Relaxed surfaces of Ba12Zn12PdZrS28 (I4/m)

Miller indices refer to the conventional cell with roughly a = 16.1 Å, c = 9.7 Å. A slab's termination, or an adsorbate's site, needn't be the most stable one. Unless it was free, the lattice is the bulk crystal's, which may come from another functional.

A (110) slab (12 Ba, 1 Pd, 28 S, 12 Zn and 1 Zr atoms), relaxed in r2SCAN with the first 23 atoms held:
54
Lattice="9.7349 0 0 4.8675 11.6192 0 0 0 27.2712" pbc="T T F"
Zr 0 0 11.812
S 2.513 0 11.812
Pd 4.867 0 11.812
S 7.222 0 11.812
S 4.867 2.498 11.763
S 9.735 2.611 11.791
S 4.867 9.008 11.832
S 9.735 9.121 11.86
Ba 4.867 5.828 12.289
S 7.705 5.939 13.705
S 11.764 5.939 13.705
Ba 2.457 2.286 14.064
Ba 7.278 2.286 14.064
Ba 7.324 9.367 14.098
Ba 12.146 9.367 14.098
S 4.867 0.048 14.309
S 9.735 0.021 14.423
Zn 9.735 5.9 14.901
S 4.867 4.06 15.379
S 4.867 7.708 15.51
Zn 3.404 5.883 15.553
Zn 6.331 5.883 15.553
S 9.735 3.698 15.723
S 4.867 8.317 7.662
S 9.735 3.915 7.865
Zn 8.384 5.715 8.205
Zn 11.086 5.715 8.205
S 9.735 7.539 8.178
Zn 4.867 6.486 8.765
S 9.735 0.064 9.284
S 4.867 0.038 9.359
Ba 7.219 9.384 9.447
Ba 12.251 9.384 9.447
Ba 2.362 2.23 9.608
Ba 7.372 2.23 9.608
S 2.997 5.486 9.717
S 6.738 5.486 9.717
Ba 9.735 5.889 11.369
S 9.735 7.932 16.186
Zn 4.867 2.785 17.202
S 2.883 1.827 17.409
S 6.852 1.827 17.409
Ba 9.735 11.059 17.389
Zn 4.867 8.804 17.477
Zn 7.897 7.64 17.559
Zn 11.572 7.64 17.559
Ba 9.735 0.683 17.67
Zn 8.268 3.806 17.743
Zn 11.202 3.806 17.743
S 2.795 5.681 17.778
S 6.94 5.681 17.778
S 6.905 9.638 17.931
S 12.565 9.638 17.931
S 9.735 3.23 19.35

A (100) slab (24 Ba, 2 Pd, 56 S, 24 Zn and 2 Zr atoms), relaxed in r2SCAN:
108
Lattice="9.7349 0 0 0 16.432 0 0 0 31.584" pbc="T T F"
Ba 0 4.622 8.258
Ba 4.867 11.786 8.254
S 0 7.992 8.715
S 4.867 8.474 8.748
Ba 2.433 16.383 8.906
Ba 7.302 16.383 8.906
S 2.809 5.25 8.978
S 6.926 5.25 8.978
S 2.047 11.211 9.04
S 7.688 11.211 9.04
Zn 4.867 6.186 9.478
Zn 0 10.254 9.5
S 0 1.813 9.712
S 4.867 14.53 9.677
S 4.867 1.65 9.902
Zn 1.523 6.861 10.041
Zn 8.212 6.861 10.041
Zn 3.348 9.594 10.095
Zn 6.387 9.594 10.095
S 0 14.721 10.062
S 0 5.442 11.349
S 4.867 10.991 11.409
Ba 2.409 3.333 11.695
Ba 7.326 3.333 11.695
S 2.419 8.211 11.657
S 7.316 8.211 11.657
Ba 2.428 13.102 11.73
Ba 7.307 13.102 11.73
Pd 0 0.024 11.782
S 2.349 16.425 11.847
S 7.386 16.425 11.847
Zr 4.867 0.083 11.91
S 4.867 5.358 11.868
S 0 11.062 11.971
Zn 3.406 6.708 13.05
Zn 6.329 6.708 13.05
Zn 1.456 9.672 13.115
Zn 8.279 9.672 13.115
S 0 1.846 13.473
Zn 0 6.279 13.535
S 4.867 14.548 13.536
S 0 14.766 13.508
S 4.867 1.856 13.616
Zn 4.867 10.109 13.564
S 2.027 5.424 14.407
S 7.708 5.424 14.407
S 4.867 7.916 14.449
S 0 8.439 14.498
S 2.85 10.929 14.493
S 6.885 10.929 14.493
Ba 2.389 0.028 15.039
Ba 7.346 0.028 15.039
Ba 4.867 4.494 15.478
Ba 0 11.944 15.461
Ba 0 3.722 16.106
Ba 4.867 12.704 16.123
Ba 2.479 8.188 16.545
Ba 7.256 8.188 16.545
S 0 0.3 17.135
S 2.018 13.719 17.091
S 7.717 13.719 17.091
S 4.867 16.209 17.086
S 2.841 2.792 17.177
S 6.894 2.792 17.177
Zn 4.867 1.937 18.049
S 0 6.36 17.968
S 0 10.1 18.048
Zn 0 14.539 18.02
S 4.867 6.37 18.111
S 4.867 9.882 18.076
Zn 1.462 1.508 18.534
Zn 8.273 1.508 18.534
Zn 3.411 14.976 18.469
Zn 6.324 14.976 18.469
S 4.867 13.586 19.613
S 0 2.858 19.716
Zr 0 8.133 19.674
S 2.518 8.223 19.737
S 7.217 8.223 19.737
Pd 4.867 8.192 19.802
S 2.449 0.005 19.927
S 7.286 0.005 19.927
Ba 2.459 4.883 19.889
Ba 7.276 4.883 19.889
Ba 2.44 11.546 19.854
Ba 7.295 11.546 19.854
S 4.867 2.774 20.235
S 0 13.657 20.175
Zn 3.345 1.355 21.543
Zn 6.39 1.355 21.543
S 4.867 9.927 21.523
Zn 1.52 15.054 21.489
Zn 8.215 15.054 21.489
S 0 6.566 21.682
S 4.867 6.403 21.872
S 0 10.118 21.907
Zn 0 2.03 22.106
Zn 4.867 14.394 22.084
S 2.821 13.437 22.544
S 6.914 13.437 22.544
S 2.058 2.966 22.606
S 7.677 2.966 22.606
Ba 2.435 8.265 22.678
Ba 7.3 8.265 22.678
S 0 16.174 22.836
S 4.867 0.224 22.869
Ba 4.867 3.594 23.326
Ba 0 12.862 23.33

A (110) slab (12 Ba, 1 Pd, 28 S, 12 Zn and 1 Zr atoms), relaxed in r2SCAN with the first 15 atoms held:
54
Lattice="9.7349 0 0 4.8675 11.6192 0 0 0 26.9407" pbc="T T F"
S 7.705 5.939 12.405
S 11.764 5.939 12.405
Ba 2.457 2.286 12.763
Ba 7.278 2.286 12.763
Ba 7.324 9.367 12.797
Ba 12.146 9.367 12.797
S 4.867 0.048 13.009
S 9.735 0.021 13.122
Zn 9.735 5.9 13.601
S 4.867 4.06 14.078
S 4.867 7.708 14.209
Zn 3.404 5.883 14.252
Zn 6.331 5.883 14.252
S 9.735 3.698 14.423
S 9.735 8.052 14.571
S 4.867 11.553 7.903
S 9.735 11.612 8.004
Ba 2.49 2.39 8.401
Ba 7.245 2.39 8.401
S 2.583 5.758 8.414
S 7.152 5.758 8.414
Ba 7.253 9.234 8.429
Ba 12.217 9.234 8.429
Ba 9.735 5.815 10.014
S 4.867 2.502 10.43
S 9.735 2.622 10.376
S 9.735 9.138 10.432
S 2.498 0.002 10.5
Pd 4.867 0 10.461
S 7.237 0.002 10.5
Zr 9.735 0.017 10.475
Ba 4.867 5.801 10.51
S 4.867 8.999 10.474
S 2.855 1.865 16.028
S 6.88 1.865 16.028
Ba 9.735 11.158 16.078
Ba 9.735 0.486 16.191
Zn 4.867 3.089 16.238
S 6.891 9.793 16.222
S 12.579 9.793 16.222
Zn 8.27 3.631 16.288
Zn 11.2 3.631 16.288
S 7.48 5.822 16.293
S 11.99 5.822 16.293
Zn 4.867 8.572 16.4
Zn 8.267 8.016 16.451
Zn 11.202 8.016 16.451
Zn 3.613 5.781 18.053
Zn 6.122 5.781 18.053
Zn 9.735 5.75 18.058
S 9.735 3.558 18.161
S 9.735 7.927 18.312
S 4.867 3.936 18.42
S 4.867 7.6 18.527

A (211) slab (24 Ba, 2 Pd, 56 S, 24 Zn and 2 Zr atoms), relaxed in r2SCAN with the first 44 atoms held:
108
Lattice="12.5975 0 0 -5.6421 17.7877 0 0 0 27.2061" pbc="T T F"
S 0.528 4.15 11.507
Zn 2.23 9.941 11.535
Zn 4.106 13.148 11.451
Ba 1.146 0.849 11.652
Zn -0.367 17.443 11.683
S 8.881 8.444 11.886
S -2.352 16.18 11.874
S 4.455 1.842 11.99
S 2.813 7.791 12.12
S -0.017 10.316 12.089
S 9.746 5.154 12.346
S 0.657 13.993 12.299
Zn -1.626 14.017 12.416
Ba 7.395 14.12 12.433
Ba 3.46 4.782 12.655
S 10.698 1.688 12.804
Ba 5.827 9.317 12.918
S 3.348 11.469 12.91
S 4.424 14.94 12.946
S 1.664 17.55 12.861
S 6.532 6.1 13.098
Zn 1.099 11.986 13.299
Zn 2.19 15.323 13.35
Ba 7.659 2.975 13.441
Pd 8.836 6.799 13.765
Ba -2.584 10.622 14.089
Zn 3.976 1.611 14.231
Zn -2.757 16.062 14.18
S -1.458 7.498 14.432
S 1.727 2.128 14.62
Ba -0.753 4.28 14.612
S -4.992 16.445 14.584
S 6.974 11.91 14.726
S -2.231 13.835 14.669
Ba 1.614 8.815 14.875
Ba 4.635 17.265 15.097
Zn 1.058 17.368 15.114
S 7.926 8.443 15.184
S -1.224 17.392 15.231
S 5.092 3.281 15.441
S 2.262 5.806 15.41
S 0.619 11.755 15.54
S 8.791 5.153 15.644
S 1.785 15.205 15.656
S 2.643 0.853 8.296
S 1.747 7.067 8.512
Zn 0.788 9.022 8.523
Pd 0.44 0.362 8.616
Ba 1.204 4.099 8.568
S -0.202 13.17 8.723
S -1.329 9.597 8.759
S 11.353 1.802 8.883
S 10.756 5.023 8.93
Zn 1.957 12.603 8.887
Ba -2.418 15.55 8.943
Ba 5.399 2.102 9.143
S 2.521 10.483 9.183
S 5.673 8.366 9.406
S 0.402 16.879 9.529
Ba 8.354 10.208 9.586
Zn 4.76 10.371 9.557
S 3.259 14.277 9.566
S 4.391 4.883 9.663
Zn 3.662 7.09 9.836
S 6.944 16.279 9.794
Zn 0.999 14.749 10.094
Ba 7.509 5.867 10.196
Zn -0.946 11.429 10.161
S 8.207 2.679 10.268
S 5.975 11.976 10.52
Ba 3.815 17.392 10.537
Zr 10.607 3.437 10.82
S -2.83 12.56 11.051
Ba -0.693 7.218 11.165
S 4.563 9.443 15.936
Ba 3.949 12.672 15.929
Zn -0.205 13.909 15.895
Zn 2.858 3.682 16.045
Zn 0.986 0.428 16.122
S 7.92 1.187 16.278
Ba 5.755 6.426 16.376
Zr 7.023 10.291 16.863
S 11.72 1.649 16.965
Ba 8.025 14.072 17.023
S -3.136 10.928 17.227
Zn 6.057 2.168 17.351
Ba 10.097 7.751 17.363
S 5.042 15.208 17.404
Zn -1.473 16.598 17.471
Zn 1.388 6.513 17.723
S 0.623 8.684 17.808
Zn 0.339 3.224 17.974
Ba 9.321 3.37 17.958
S -0.926 14.474 18.026
S -3.751 17.129 17.971
S -0.608 5.214 18.103
S 6.043 11.931 18.33
S 2.577 3.115 18.363
Ba -0.309 11.472 18.433
S 6.986 8.44 18.502
Zn 3.238 1.007 18.615
Ba 2.185 15.426 18.652
S 5.385 0.406 18.757
S 6.408 4.01 18.751
Ba 3.859 9.613 18.931
S 2.502 12.45 18.87
Zn 4.299 4.617 19.002
S 3.328 6.565 18.992
